Relaxed point defects in SmBS3 (Pna21)

Each is one defect in a periodic cell, named by the atoms that it adds and removes. Nearby atoms may have rearranged, and its site needn't be the most stable one. Unless it was free, the lattice is the bulk crystal's, which may come from another functional.

One S vacancy (B12S35Sm12, charge +2), relaxed in r2SCAN:
59
Lattice="7.3896 -6.0803 0 0 -6.0803 8.8529 -7.3896 -6.0803 -8.8529" pbc="T T T"
S -1.436 -11.318 -7.03
S -2.356 -8.105 -6.29
S -6.078 -7.074 -6.342
Sm -0.823 -12.903 -4.482
Sm -4.552 -8.518 -4.53
Sm -0.942 -6.337 -4.504
S -3.692 -5.394 -4.44
S -3.32 -11.135 -4.204
B 2.621 -11.499 -3
B -2.136 -10.17 -3.032
B -1.053 -3.624 -2.962
B -4.652 -11.425 -2.907
S -2.205 -8.393 -2.821
S 1.523 -12.935 -2.706
S 1.408 -6.954 -2.73
S -2.088 -2.15 -2.708
S -1.202 -11.278 -2.027
S 2.364 -10.07 -1.926
S -1.337 -5.047 -1.863
S -4.994 -10.067 -1.784
Sm 4.591 -9.405 -0.097
Sm 0.848 -5.726 -0.05
Sm -2.826 -15.69 -0.042
S -0.019 -14.513 0.021
S -3.689 -12.907 -0.017
Sm -6.458 -11.782 -0.048
Sm 0.889 -11.786 -0.043
Sm -2.779 -9.45 -0.023
S -0.01 -8.482 0.003
S -3.723 -6.77 0.012
S 3.755 -6.62 0.03
S -0.001 -2.332 -0.01
B -2.591 -12.795 1.399
B 1.092 -8.543 1.427
B -2.613 -6.64 1.425
B 1.086 -2.453 1.421
B 1.047 -14.62 1.466
B 4.797 -6.612 1.501
S -1.512 -11.341 1.659
S 2.2 -9.977 1.672
S -1.538 -5.196 1.696
S 2.151 -3.886 1.739
S -5.204 -9.929 1.769
S -2.317 -8.065 2.531
S 1.352 -7.124 2.548
S 4.88 -8.075 2.589
S 1.22 -13.249 2.66
Sm 2.762 -8.952 4.35
Sm -0.801 -6.41 4.33
Sm 3.009 -14.661 4.368
S 0 -9.766 4.424
S 3.704 -11.661 4.492
S 0.038 -3.591 4.467
B 2.567 -11.647 5.902
B 6.317 -9.727 5.895
S 1.707 -6.814 5.986
S 5.091 -8.404 6.127
S 6.189 -11.162 6.989
S 2.357 -10.2 6.991

One S vacancy (B12S35Sm12, charge -2), relaxed in r2SCAN:
59
Lattice="7.3896 -6.0803 0 0 -6.0803 8.8529 -7.3896 -6.0803 -8.8529" pbc="T T T"
S -1.478 -11.284 -7.175
S -2.323 -8.097 -6.284
S -6.092 -7.129 -6.303
Sm -0.687 -12.181 -4.351
S -3.666 -11.521 -4.377
Sm 2.617 -9.096 -4.368
Sm -4.497 -8.628 -4.446
Sm -0.927 -6.312 -4.446
S -3.637 -5.601 -4.381
B 2.19 -11.436 -3.311
B -1.176 -9.92 -3.233
B -4.76 -11.547 -2.959
B -1.142 -3.587 -2.931
S -2.002 -14.369 -2.782
S -2.027 -8.358 -2.791
S 1.432 -13.059 -2.743
S 1.554 -6.824 -2.746
S -2.321 -2.226 -2.699
S -1.248 -11.122 -1.792
S 2.309 -10.161 -1.821
S -4.939 -10.136 -1.824
S -1.335 -5.033 -1.834
Sm -2.743 -15.527 -0.117
Sm -6.498 -11.848 -0.06
Sm 0.906 -11.845 -0.115
Sm -2.746 -9.499 -0.081
Sm 4.456 -9.507 -0.052
Sm 0.887 -5.608 -0.074
S 0.012 -14.545 0.023
S -3.651 -12.821 0.026
S -0.053 -8.307 0.007
S -3.765 -6.82 -0.012
S 3.69 -6.741 0.048
S -0.01 -2.449 0.029
B 1.023 -8.463 1.437
B 1.107 -2.469 1.449
B 1.05 -14.683 1.493
B -2.553 -12.756 1.458
B -2.705 -6.728 1.45
B 4.81 -6.655 1.46
S -1.443 -11.322 1.699
S -5.253 -10.042 1.717
S 2.08 -9.922 1.729
S -1.6 -5.295 1.686
S 2.275 -3.847 1.679
S -2.537 -8.123 2.594
S 5.065 -8.055 2.576
S 1.278 -7.055 2.566
S 1.227 -13.368 2.731
S 3.759 -11.326 4.403
Sm 2.942 -8.599 4.378
Sm -0.929 -6.543 4.36
S 0.124 -3.913 4.404
S -0.012 -9.643 4.522
B 2.666 -11.49 5.817
B 6.41 -9.775 5.802
S 1.527 -6.898 6.165
S 6.121 -11.155 6.983
S 2.46 -10.094 6.983

One S vacancy (B12S35Sm12, charge +1, atomic moments summing to 0.5 μB), loosely relaxed in r2SCAN:
59
Lattice="7.3896 -6.0803 0 0 -6.0803 8.8529 -7.3896 -6.0803 -8.8529" pbc="T T T"
S -1.462 -11.304 -7.059
S -2.379 -8.119 -6.293
S -6.098 -7.071 -6.294
Sm -4.548 -8.56 -4.484
Sm -0.956 -6.382 -4.508
Sm -0.84 -12.686 -4.419
S -3.681 -5.364 -4.438
S -3.351 -11.17 -4.196
B -1.935 -10.256 -3.228
B 2.625 -11.485 -3.004
B -1.037 -3.636 -2.968
B -4.678 -11.44 -2.917
S -2.131 -8.447 -2.887
S -2.278 -14.473 -2.732
S 1.531 -12.921 -2.706
S 1.421 -6.946 -2.725
S -2.08 -2.166 -2.71
S 2.365 -10.057 -1.924
S -1.322 -5.046 -1.853
S -1.335 -11.305 -1.843
S -5.007 -10.072 -1.792
Sm 0.838 -11.76 -0.089
Sm -2.742 -9.461 -0.128
Sm 4.595 -9.426 -0.081
Sm -2.817 -15.675 -0.033
S -0.022 -14.516 0.022
S -3.759 -12.952 0.011
Sm -6.473 -11.756 -0.024
S 0.018 -8.473 0.003
S -3.716 -6.754 -0.001
S 3.741 -6.658 0.033
Sm 0.862 -5.733 -0.046
S -0.019 -2.311 0.011
B -2.635 -12.805 1.407
B 1.111 -8.537 1.432
B -2.603 -6.643 1.408
B 1.064 -2.429 1.449
B 1.051 -14.612 1.463
B 4.794 -6.621 1.5
S -1.568 -11.344 1.657
S 2.203 -9.981 1.669
S -1.522 -5.199 1.686
S 2.134 -3.872 1.736
S -5.191 -9.914 1.752
S -2.307 -8.064 2.517
S 4.917 -8.056 2.615
S 1.367 -7.12 2.557
S 1.211 -13.239 2.654
Sm -0.778 -6.403 4.338
Sm 2.981 -14.658 4.352
S 0.018 -9.789 4.423
Sm 2.777 -8.925 4.355
S 3.717 -11.655 4.492
S 0.04 -3.626 4.465
B 2.576 -11.642 5.9
B 6.321 -9.733 5.886
S 1.676 -6.838 6.017
S 6.17 -11.158 6.999
S 2.371 -10.198 6.993

One S vacancy (B12S35Sm12, charge -1, atomic moments summing to 0.5 μB), relaxed in r2SCAN:
59
Lattice="7.3896 -6.0803 0 0 -6.0803 8.8529 -7.3896 -6.0803 -8.8529" pbc="T T T"
S -1.485 -11.286 -7.137
S -2.357 -8.095 -6.27
S -6.085 -7.118 -6.264
Sm -4.541 -8.743 -4.474
Sm -0.926 -6.348 -4.47
Sm -0.807 -12.287 -4.381
S -3.709 -11.543 -4.379
Sm 2.791 -8.858 -4.438
S -3.614 -5.399 -4.43
B -1.212 -9.965 -3.269
B 2.461 -11.444 -3.153
B -4.787 -11.575 -2.946
B -1.099 -3.616 -2.945
S -2.062 -14.385 -2.758
S 1.502 -12.981 -2.776
S -2.073 -8.389 -2.832
S 1.508 -6.861 -2.734
S -2.229 -2.212 -2.685
S 2.338 -10.103 -1.87
S -1.272 -11.144 -1.812
S -4.968 -10.151 -1.824
S -1.323 -5.047 -1.836
Sm -2.766 -15.556 -0.093
Sm 0.884 -11.806 -0.112
Sm -2.765 -9.487 -0.102
Sm 0.875 -5.654 -0.057
S -0.002 -14.508 0.01
S -3.695 -12.858 0.021
Sm -6.502 -11.835 -0.031
Sm 4.511 -9.486 -0.038
S -0.039 -8.37 -0.007
S -3.751 -6.779 -0.02
S 3.699 -6.727 0.047
S -0.019 -2.405 0.047
B -2.591 -12.772 1.446
B 1.034 -8.496 1.431
B -2.675 -6.695 1.428
B 1.042 -14.644 1.473
B 4.802 -6.652 1.474
B 1.089 -2.45 1.47
S -1.491 -11.331 1.682
S -5.253 -9.988 1.735
S 2.112 -9.941 1.71
S -1.573 -5.27 1.692
S 2.23 -3.854 1.696
S -2.469 -8.111 2.556
S 5.039 -8.056 2.595
S 1.281 -7.088 2.562
S 1.229 -13.3 2.685
S 3.736 -11.427 4.431
Sm 2.898 -8.671 4.378
Sm -0.892 -6.52 4.368
S 0.095 -3.865 4.424
S 0.006 -9.707 4.488
B 2.636 -11.535 5.848
B 6.388 -9.764 5.838
S 1.508 -6.927 6.175
S 6.128 -11.148 7.006
S 2.432 -10.127 6.992

One Sm vacancy (B12S36Sm11, charge -3), relaxed in r2SCAN:
59
Lattice="7.3896 -6.0803 0 0 -6.0803 8.8529 -7.3896 -6.0803 -8.8529" pbc="T T T"
S -1.638 -11.321 -7.082
S -2.357 -8.066 -6.243
S -6.068 -7.192 -6.237
Sm -0.833 -12.542 -4.579
Sm -4.58 -8.867 -4.48
Sm 2.808 -8.705 -4.543
Sm -0.874 -6.439 -4.482
S -3.71 -11.642 -4.36
S 0.039 -9.787 -4.407
S -3.633 -5.319 -4.437
B 2.661 -11.526 -3.019
B -1.059 -9.714 -2.988
B -1.078 -3.639 -2.982
B -4.857 -11.637 -2.943
S -2.127 -14.335 -2.787
S 1.567 -12.957 -2.768
S -2.184 -8.308 -2.74
S 1.515 -6.851 -2.719
S -2.17 -2.207 -2.718
S -1.27 -11.139 -1.88
S -5.039 -10.147 -1.94
S 2.43 -10.13 -1.863
S -1.329 -5.066 -1.873
Sm -2.658 -15.495 -0.09
Sm 0.888 -11.745 -0.067
Sm -2.987 -9.689 -0.075
S 0.01 -14.371 -0.004
S -3.637 -12.812 0.032
Sm 4.611 -9.433 -0.047
S -0.084 -8.372 -0.009
S -3.774 -6.906 0.004
S 3.634 -6.789 0.001
Sm 0.852 -5.559 -0.03
S -0.007 -2.729 0.114
B 1.077 -14.564 1.444
B -2.55 -12.767 1.425
B 1.023 -8.46 1.395
B -2.69 -6.77 1.435
B 4.714 -6.651 1.447
B 1.136 -2.495 1.473
S -1.466 -11.31 1.708
S 2.145 -9.873 1.689
S -1.654 -5.308 1.697
S 2.366 -3.855 1.678
S -5.292 -9.923 1.765
S 4.975 -8.106 2.541
S 1.239 -7.057 2.541
S 1.28 -13.124 2.581
S -2.403 -8.136 2.599
S 3.705 -11.455 4.418
Sm 2.834 -8.612 4.38
Sm -0.895 -6.42 4.412
S -0.009 -3.746 4.372
S 0.04 -9.81 4.465
B 6.31 -9.747 5.843
B 2.647 -11.521 5.866
S 1.42 -6.979 6.101
S 6.159 -11.098 6.983
S 2.487 -10.119 7.003

One Sm vacancy (B12S36Sm11, charge -2, atomic moments summing to 0.7 μB), relaxed in r2SCAN:
59
Lattice="7.3896 -6.0803 0 0 -6.0803 8.8529 -7.3896 -6.0803 -8.8529" pbc="T T T"
S -1.63 -11.288 -7.053
S -2.353 -8.072 -6.252
S -6.087 -7.167 -6.252
Sm -0.848 -12.502 -4.569
Sm -4.601 -8.818 -4.51
Sm 2.808 -8.714 -4.523
Sm -0.86 -6.464 -4.467
S 0.017 -9.734 -4.381
S -3.637 -5.345 -4.439
S -3.756 -11.591 -4.306
B 2.657 -11.535 -3.02
B -1.088 -9.708 -2.965
B -1.08 -3.646 -2.987
B -4.945 -11.655 -2.917
S -2.106 -14.35 -2.794
S 1.539 -12.951 -2.78
S -2.248 -8.327 -2.727
S 1.528 -6.853 -2.705
S -2.173 -2.21 -2.731
S -1.284 -11.141 -1.867
S -5.105 -10.154 -1.914
S 2.437 -10.136 -1.865
S -1.332 -5.07 -1.875
Sm -2.659 -15.498 -0.076
Sm 0.9 -11.726 -0.061
Sm 4.614 -9.417 -0.051
S 0.035 -14.376 -0.02
S -3.636 -12.815 0.029
Sm -2.973 -9.685 -0.027
S -0.07 -8.392 -0.006
S -3.785 -6.923 -0.011
S 3.68 -6.748 -0.006
Sm 0.852 -5.558 -0.032
S -0.009 -2.708 0.1
B 1.094 -14.576 1.435
B -2.546 -12.768 1.422
B 1.042 -8.468 1.395
B -2.7 -6.773 1.416
B 4.735 -6.626 1.462
B 1.13 -2.479 1.457
S -1.453 -11.322 1.72
S 2.169 -9.877 1.692
S -1.661 -5.314 1.685
S 2.359 -3.837 1.673
S -5.294 -9.947 1.759
S 1.26 -7.055 2.533
S 1.292 -13.142 2.583
S -2.418 -8.153 2.57
S 4.982 -8.081 2.558
S 0.019 -3.781 4.336
S 3.73 -11.46 4.435
Sm 2.839 -8.633 4.379
Sm -0.891 -6.462 4.363
S 0.039 -9.813 4.459
B 6.334 -9.739 5.795
B 2.66 -11.526 5.878
S 1.385 -7.019 6.117
S 6.256 -11.097 6.953
S 2.496 -10.116 7.005

One B vacancy (B11S36Sm12, charge -3), loosely relaxed in r2SCAN:
59
Lattice="7.3896 -6.0803 0 0 -6.0803 8.8529 -7.3896 -6.0803 -8.8529" pbc="T T T"
S -1.664 -11.364 -7.132
S -2.384 -8.093 -6.284
S -6.13 -7.044 -6.289
Sm 2.691 -8.851 -4.723
Sm -0.729 -6.447 -4.551
Sm -0.903 -12.609 -4.488
S 0.019 -9.948 -4.452
Sm -4.517 -8.636 -4.489
S -3.649 -11.444 -4.438
S -3.691 -5.556 -4.324
B -4.74 -11.536 -3.013
B -1.024 -9.803 -2.981
B -1.095 -3.61 -2.981
B 2.585 -11.621 -2.916
S -2.281 -14.387 -2.782
S -2.065 -8.318 -2.768
S -2.27 -2.247 -2.761
S 1.472 -13.059 -2.687
S 1.61 -6.899 -2.711
S -4.918 -10.117 -1.895
S -1.256 -5.027 -1.852
S -1.243 -11.167 -1.81
S 2.326 -10.23 -1.791
Sm -2.718 -15.499 -0.075
S -0.173 -14.745 -0.05
Sm 4.526 -9.573 -0.085
Sm 0.91 -5.65 -0.067
S -3.711 -12.871 0.009
Sm -2.778 -9.514 -0.026
S -0.064 -8.283 -0.016
S 3.626 -6.851 -0.022
S -3.64 -6.718 0.021
S -0.076 -2.205 -0.01
Sm 0.892 -12.288 0.148
Sm -6.535 -11.388 0.087
B -2.61 -12.776 1.418
B 1.033 -8.46 1.397
B 4.692 -6.736 1.421
B 1.017 -2.35 1.401
B -2.568 -6.66 1.463
S -4.835 -10.037 1.629
S -1.468 -11.368 1.673
S 2.058 -9.929 1.665
S -1.483 -5.217 1.711
S 2.121 -3.774 1.692
S 4.92 -8.146 2.549
S -2.358 -8.04 2.615
S 1.288 -7.057 2.552
S 1.328 -13.061 2.747
Sm 2.769 -8.741 4.335
S 3.777 -11.373 4.448
Sm -0.874 -6.417 4.398
S 0.006 -9.731 4.451
S 0.01 -3.653 4.469
B 2.67 -11.528 5.859
B 6.269 -9.709 5.876
S 1.532 -6.865 6.112
S 6.072 -11.166 6.951
S 2.41 -10.124 6.998

One B vacancy (B11S36Sm12, charge -2, atomic moments summing to 0.6 μB), loosely relaxed in r2SCAN:
59
Lattice="7.3896 -6.0803 0 0 -6.0803 8.8529 -7.3896 -6.0803 -8.8529" pbc="T T T"
S -1.657 -11.347 -7.137
S -2.405 -8.09 -6.29
S -6.134 -7.056 -6.277
Sm 2.741 -8.916 -4.69
Sm -0.911 -12.568 -4.5
S 0.015 -9.891 -4.453
Sm -4.535 -8.653 -4.483
Sm -0.775 -6.477 -4.516
S -3.672 -11.45 -4.42
S -3.682 -5.587 -4.315
B -4.766 -11.529 -2.994
B -1.03 -9.774 -2.981
B -1.071 -3.623 -2.99
B 2.591 -11.636 -2.909
S -2.101 -8.315 -2.756
S 1.601 -6.923 -2.773
S -2.234 -2.244 -2.768
S -2.24 -14.353 -2.744
S 1.453 -13.055 -2.69
S -4.948 -10.105 -1.88
S -1.249 -5.035 -1.856
S -1.248 -11.15 -1.824
S 2.353 -10.213 -1.816
Sm -2.775 -15.489 -0.055
Sm 4.55 -9.562 -0.09
Sm 0.909 -5.681 -0.079
S -3.699 -12.85 0.002
Sm 0.914 -12.096 0.041
Sm -2.8 -9.528 -0.012
S -0.057 -8.315 -0.016
S 3.636 -6.846 -0.032
S -3.648 -6.726 0.018
S -0.077 -2.207 -0.006
S -0.098 -14.662 0.114
Sm -6.487 -11.474 0.108
B -2.607 -12.76 1.423
B 1.032 -8.479 1.402
B 4.696 -6.724 1.416
B 1.015 -2.359 1.405
B -2.569 -6.663 1.455
S -1.452 -11.368 1.683
S -4.834 -10.076 1.664
S 2.077 -9.941 1.675
S -1.478 -5.222 1.703
S 2.121 -3.786 1.682
S 1.25 -13.192 2.585
S 4.922 -8.128 2.552
S -2.358 -8.041 2.613
S 1.288 -7.072 2.551
S 3.745 -11.392 4.407
S 0.023 -9.776 4.437
Sm 2.767 -8.717 4.357
Sm -0.868 -6.408 4.392
S -0.004 -3.656 4.455
B 2.654 -11.54 5.833
B 6.281 -9.686 5.876
S 1.508 -6.861 6.13
S 6.099 -11.1 7.007
S 2.412 -10.145 6.987

One interstitial S atom (B12S37Sm12, charge -2), loosely relaxed in r2SCAN:
61
Lattice="7.3896 -6.0803 0 0 -6.0803 8.8529 -7.3896 -6.0803 -8.8529" pbc="T T T"
S -1.397 -11.253 -7.074
S -2.48 -8.087 -6.341
S -6.162 -7.132 -6.306
Sm -4.688 -8.876 -4.599
S -3.753 -5.467 -4.603
Sm -0.905 -12.519 -4.514
Sm 2.684 -8.8 -4.472
Sm -1.023 -6.38 -4.495
S -0.095 -9.779 -4.407
S -3.723 -11.589 -4.329
B 2.538 -11.778 -3.205
B -1.193 -9.673 -2.986
S 1.4 -13.156 -2.911
B -4.871 -11.599 -2.937
S -2.409 -8.32 -2.875
B -1.276 -3.592 -2.885
S 1.396 -6.844 -2.814
S -2.124 -14.387 -2.734
S 4.965 -8.287 -2.583
S 2.351 -10.427 -2.055
S -5.153 -10.154 -1.884
S -1.388 -5.075 -1.851
S -1.282 -11.007 -1.762
Sm -2.833 -15.601 -0.052
Sm -3.072 -9.514 -0.071
S 1.784 -8.546 -0.092
S -0.115 -14.283 -0.034
S -3.771 -12.81 -0.029
Sm -6.547 -11.884 -0.039
Sm 4.371 -9.816 0.02
S -3.901 -6.623 0.025
Sm 0.831 -5.873 -0.02
S -0.217 -2.325 0.029
Sm 0.899 -11.619 0.116
S -1.062 -7.825 0.131
S 3.741 -6.166 0.06
B -2.382 -6.907 1.186
B 0.918 -14.523 1.407
B -2.679 -12.743 1.404
B 0.911 -2.448 1.414
B 4.781 -6.503 1.454
S 2.016 -3.863 1.647
S 1.95 -16.001 1.674
S -1.623 -11.286 1.699
B 1.638 -8.629 1.663
S -1.536 -5.301 1.782
S 2.135 -10.229 2.29
S 4.864 -8.014 2.48
S 1.156 -13.203 2.632
S -2.67 -8.137 2.659
S 1.297 -7.156 2.654
Sm -1 -6.68 4.361
S -0.051 -3.872 4.365
Sm 2.855 -8.701 4.52
S 3.807 -11.444 4.635
S -0.174 -9.644 4.55
B 6.34 -9.77 5.84
B 2.571 -11.524 5.919
S 1.431 -6.947 6.191
S 2.281 -10.105 7.025
S 6.142 -11.102 7.05

One interstitial S atom (B12S37Sm12, charge -1, atomic moments summing to 0.7 μB), loosely relaxed in r2SCAN:
61
Lattice="7.3896 -6.0803 0 0 -6.0803 8.8529 -7.3896 -6.0803 -8.8529" pbc="T T T"
S -1.437 -11.275 -7.066
S -2.49 -8.084 -6.305
S -6.179 -7.111 -6.268
Sm -0.939 -12.548 -4.485
Sm -4.689 -8.823 -4.522
Sm 2.685 -8.774 -4.467
Sm -1.02 -6.37 -4.518
S -0.062 -9.847 -4.405
S -3.808 -5.465 -4.441
S -3.72 -11.552 -4.339
B 2.467 -11.71 -3.042
B -1.173 -9.71 -2.999
B -4.855 -11.601 -2.939
S -2.353 -8.328 -2.865
S 1.341 -6.833 -2.869
B -1.273 -3.572 -2.9
S 1.364 -13.126 -2.774
S -2.185 -14.405 -2.727
S 4.954 -8.29 -2.58
S 2.251 -10.318 -1.906
S -5.13 -10.167 -1.862
S -1.415 -5.07 -1.881
S -1.323 -11.049 -1.777
Sm -2.837 -15.558 -0.052
Sm -3.001 -9.508 -0.094
S 2.179 -8.055 -0.12
S -0.11 -14.523 -0.002
S -3.797 -12.831 -0.009
Sm -6.585 -11.873 -0.046
Sm 0.824 -11.915 -0.004
Sm 4.354 -9.911 0.026
S -3.828 -6.698 0.011
Sm 0.711 -5.63 -0.033
S -0.929 -7.878 0.122
S 3.812 -6.204 0.064
S -0.164 -2.391 0.056
B -2.293 -6.964 1.184
B 0.95 -14.641 1.448
B -2.704 -12.754 1.424
B 4.8 -6.572 1.495
B 0.956 -2.44 1.458
B 1.631 -8.417 1.552
S -1.615 -11.319 1.676
S -5.353 -9.988 1.704
S 2.091 -3.832 1.696
S -1.539 -5.315 1.784
S 1.945 -10.136 1.992
S 4.855 -8.085 2.485
S 1.168 -13.24 2.582
S -2.621 -8.172 2.648
S 1.304 -7.049 2.673
Sm -1.006 -6.639 4.386
S -0.058 -3.836 4.386
S 3.7 -11.441 4.492
S -0.17 -9.625 4.535
Sm 2.778 -8.725 4.46
B 2.524 -11.528 5.842
B 6.292 -9.774 5.837
S 1.445 -6.949 6.193
S 6.082 -11.137 7.016
S 2.305 -10.13 6.995

One interstitial Sm atom (B12S36Sm13, charge +3), loosely relaxed in r2SCAN:
61
Lattice="7.3896 -6.0803 0 0 -6.0803 8.8529 -7.3896 -6.0803 -8.8529" pbc="T T T"
S -1.481 -11.339 -7.159
Sm -4.051 -5.672 -6.546
S -6.214 -7.211 -6.237
S -2.443 -7.943 -6.073
Sm -0.94 -12.485 -4.421
S -3.693 -11.613 -4.354
S 0.087 -9.782 -4.432
Sm -4.61 -8.977 -4.395
Sm -0.829 -6.336 -4.394
Sm 2.828 -8.412 -4.296
S -3.496 -5.018 -4.087
B -1.035 -9.686 -3.032
B -4.798 -11.657 -2.934
B 2.589 -11.422 -2.85
B -1.072 -3.576 -2.887
S -2.177 -14.43 -2.772
S -2.171 -8.26 -2.786
S 1.593 -12.92 -2.73
S 1.379 -6.869 -2.594
S -2.148 -2.138 -2.574
S -1.303 -11.082 -1.888
S -5.032 -10.239 -1.808
S 2.322 -9.983 -1.792
S -1.296 -5.011 -1.78
Sm -6.711 -11.996 -0.249
Sm -2.745 -9.269 -0.231
S -3.569 -13.079 -0.053
Sm 0.859 -11.559 -0.066
Sm 4.537 -9.491 0.008
S -3.785 -6.657 -0.001
S 3.649 -6.691 0.043
Sm 0.801 -5.67 0.028
S -0.016 -8.448 0.059
S 0.009 -2.554 0.063
S -0.566 -14.14 0.218
B -2.017 -13.125 1.104
S 1.782 -15.873 1.362
B 0.733 -14.392 1.509
B 1.066 -8.499 1.5
B -2.728 -6.672 1.461
B 4.758 -6.664 1.464
B 1.102 -2.579 1.468
S -1.468 -11.31 1.591
S 2.182 -9.915 1.763
S -1.609 -5.284 1.79
S 2.233 -3.936 1.786
S -2.548 -8.162 2.514
S 1.248 -13.08 2.594
S 5.002 -8.087 2.567
S 1.298 -7.077 2.6
Sm -0.877 -6.567 4.349
Sm 2.84 -8.754 4.371
S 0.049 -3.797 4.401
S 3.643 -11.613 4.507
S -0.047 -9.689 4.482
B 6.334 -9.738 5.804
B 2.535 -11.575 5.925
S 1.47 -6.996 6.125
S 6.086 -11.157 6.935
S 2.312 -10.122 6.98
Sm 4.442 -9.78 8.69

One interstitial Sm atom (B12S36Sm13, charge +2, atomic moments summing to 0.5 μB), loosely relaxed in r2SCAN:
61
Lattice="7.3896 -6.0803 0 0 -6.0803 8.8529 -7.3896 -6.0803 -8.8529" pbc="T T T"
S -1.473 -11.343 -7.158
S -6.202 -7.191 -6.217
S -2.442 -7.956 -6.086
Sm -0.922 -12.469 -4.421
S -3.673 -11.594 -4.35
S 0.069 -9.769 -4.414
Sm -4.589 -8.938 -4.396
Sm -0.83 -6.36 -4.431
Sm 2.773 -8.435 -4.328
S -3.54 -5.024 -4.099
B -1.045 -9.685 -3.006
B -4.781 -11.643 -2.93
B -1.096 -3.572 -2.891
S -2.175 -14.447 -2.795
B 2.56 -11.424 -2.845
S -2.185 -8.256 -2.78
S 1.588 -12.947 -2.722
S 1.38 -6.859 -2.587
S -2.186 -2.149 -2.576
S -1.285 -11.083 -1.865
S -5.018 -10.232 -1.804
S 2.276 -10.014 -1.753
S -1.293 -5.007 -1.787
Sm -6.653 -11.995 -0.218
Sm -2.732 -9.283 -0.198
S -3.604 -13.113 -0.082
Sm 0.923 -11.748 -0.038
Sm 4.513 -9.519 0.013
S 3.648 -6.691 0.049
S -3.715 -6.621 0.005
Sm 0.807 -5.621 0.04
S -0.056 -8.323 0.055
S 0.01 -2.543 0.085
S -0.604 -14.154 0.175
B -2.042 -13.167 1.077
S 1.785 -15.874 1.396
B 0.715 -14.417 1.464
B 1.04 -8.458 1.475
B -2.697 -6.663 1.488
B 4.764 -6.665 1.463
B 1.114 -2.554 1.489
S -1.439 -11.335 1.557
S 2.125 -9.896 1.735
S -1.591 -5.269 1.828
S 2.253 -3.911 1.794
Sm -4.02 -11.713 2.249
S -2.554 -8.155 2.542
S 1.234 -13.081 2.581
S 4.997 -8.085 2.573
S 1.302 -7.061 2.607
Sm 2.826 -8.774 4.345
Sm -0.877 -6.582 4.364
S 0.076 -3.818 4.404
S 3.64 -11.609 4.502
S -0.07 -9.678 4.475
B 6.354 -9.747 5.796
B 2.535 -11.573 5.92
S 1.492 -6.99 6.118
S 6.117 -11.158 6.941
S 2.322 -10.114 6.969
Sm 4.444 -9.782 8.699

One interstitial B atom (B13S36Sm12, charge +3), relaxed in r2SCAN:
61
Lattice="7.3896 -6.0803 0 0 -6.0803 8.8529 -7.3896 -6.0803 -8.8529" pbc="T T T"
S -1.232 -11.321 -7.387
S -2.325 -8.094 -6.32
B 0.284 -11.176 -6.246
S -6.213 -6.931 -6.176
S 0.068 -10.342 -4.537
Sm -0.939 -6.276 -4.537
Sm 2.826 -8.616 -4.391
Sm -4.399 -8.482 -4.446
S -3.697 -5.375 -4.407
S -3.097 -11.14 -4.344
Sm -0.723 -13.057 -4.022
B -1.596 -10.211 -3.387
B -4.401 -11.383 -3.033
B 2.681 -11.504 -2.913
S -1.956 -8.41 -2.923
B -1.127 -3.573 -2.918
S 1.326 -6.923 -2.689
S -2.232 -2.149 -2.679
S 1.703 -13.005 -2.547
S -4.762 -10.027 -1.893
S -1.318 -11.284 -1.837
S 2.374 -10.071 -1.847
S -1.349 -5.005 -1.824
Sm -6.377 -11.819 -0.452
Sm -2.536 -9.323 -0.199
Sm -2.913 -15.673 -0.066
S -0.11 -14.476 -0.087
S -3.785 -12.974 0.022
Sm 0.869 -11.771 -0.048
Sm 4.563 -9.416 -0.039
S 0.084 -8.385 0.011
S -3.721 -6.743 -0.003
Sm 0.797 -5.63 0.023
S -0.046 -2.247 -0.042
S 3.779 -6.518 0.184
B 0.795 -14.598 1.435
B -2.634 -12.78 1.387
B 0.95 -2.268 1.44
B 1.144 -8.476 1.459
B -2.673 -6.656 1.453
S -1.588 -11.306 1.635
B 4.916 -6.65 1.564
S 2.206 -9.946 1.697
S 1.706 -16.207 1.807
S -1.58 -5.22 1.768
S 2.027 -3.662 1.849
S -2.487 -8.127 2.515
S 1.193 -13.256 2.57
S 1.393 -7.062 2.576
S 5.034 -8.016 2.7
Sm 2.764 -8.974 4.32
Sm -0.848 -6.537 4.308
S 3.616 -11.69 4.496
S -0.057 -9.616 4.472
S 0.084 -3.635 4.55
B 2.503 -11.645 5.92
B 6.276 -9.827 5.885
S 1.875 -6.731 5.855
S 4.984 -8.552 6.189
S 6.101 -11.287 6.922
S 2.288 -10.192 7.013

One interstitial B atom (B13S36Sm12, charge +4, atomic moments summing to 0.7 μB), relaxed in r2SCAN:
61
Lattice="7.3896 -6.0803 0 0 -6.0803 8.8529 -7.3896 -6.0803 -8.8529" pbc="T T T"
S -1.243 -11.329 -7.366
S -2.349 -8.064 -6.348
B 0.275 -11.195 -6.229
S -6.186 -6.928 -6.201
S 0.034 -10.373 -4.503
Sm -0.939 -6.269 -4.51
Sm 2.834 -8.61 -4.371
Sm -4.397 -8.475 -4.436
S -3.702 -5.392 -4.396
S -3.139 -11.155 -4.346
Sm -0.722 -13.088 -4.066
B -1.658 -10.24 -3.395
B -4.433 -11.383 -3.023
B 2.667 -11.513 -2.907
S -1.962 -8.434 -2.921
B -1.128 -3.57 -2.915
S 1.337 -6.914 -2.681
S -2.233 -2.149 -2.675
S 1.68 -13.011 -2.543
S -4.754 -10.03 -1.866
S -1.38 -11.333 -1.825
S 2.353 -10.08 -1.846
S -1.346 -5.007 -1.823
Sm -6.423 -11.775 -0.453
Sm -2.522 -9.275 -0.174
Sm -2.893 -15.718 -0.089
S -0.105 -14.504 -0.079
S -0.037 -2.23 -0.061
S -3.667 -12.922 -0.035
Sm 0.894 -11.798 -0.016
Sm 4.549 -9.428 -0.046
S 0.089 -8.389 -0.002
S -3.718 -6.712 0.002
Sm 0.806 -5.628 0.016
S 3.779 -6.513 0.184
B -2.544 -12.731 1.374
B 0.953 -2.264 1.42
B 0.782 -14.615 1.457
B 1.14 -8.479 1.456
B -2.669 -6.636 1.463
S -1.532 -11.258 1.645
B 4.91 -6.662 1.566
S 2.202 -9.945 1.703
S 1.692 -16.217 1.843
S -1.568 -5.211 1.77
S 2.054 -3.641 1.821
S -2.493 -8.116 2.514
S 1.18 -13.266 2.584
S 1.389 -7.061 2.569
S 5.035 -8.041 2.684
Sm 2.759 -8.965 4.317
Sm -0.847 -6.552 4.294
S 3.618 -11.685 4.486
S -0.059 -9.616 4.473
S 0.102 -3.642 4.543
B 2.513 -11.636 5.914
B 6.281 -9.825 5.87
S 1.854 -6.735 5.882
S 4.996 -8.548 6.181
S 6.078 -11.288 6.905
S 2.302 -10.178 7.006
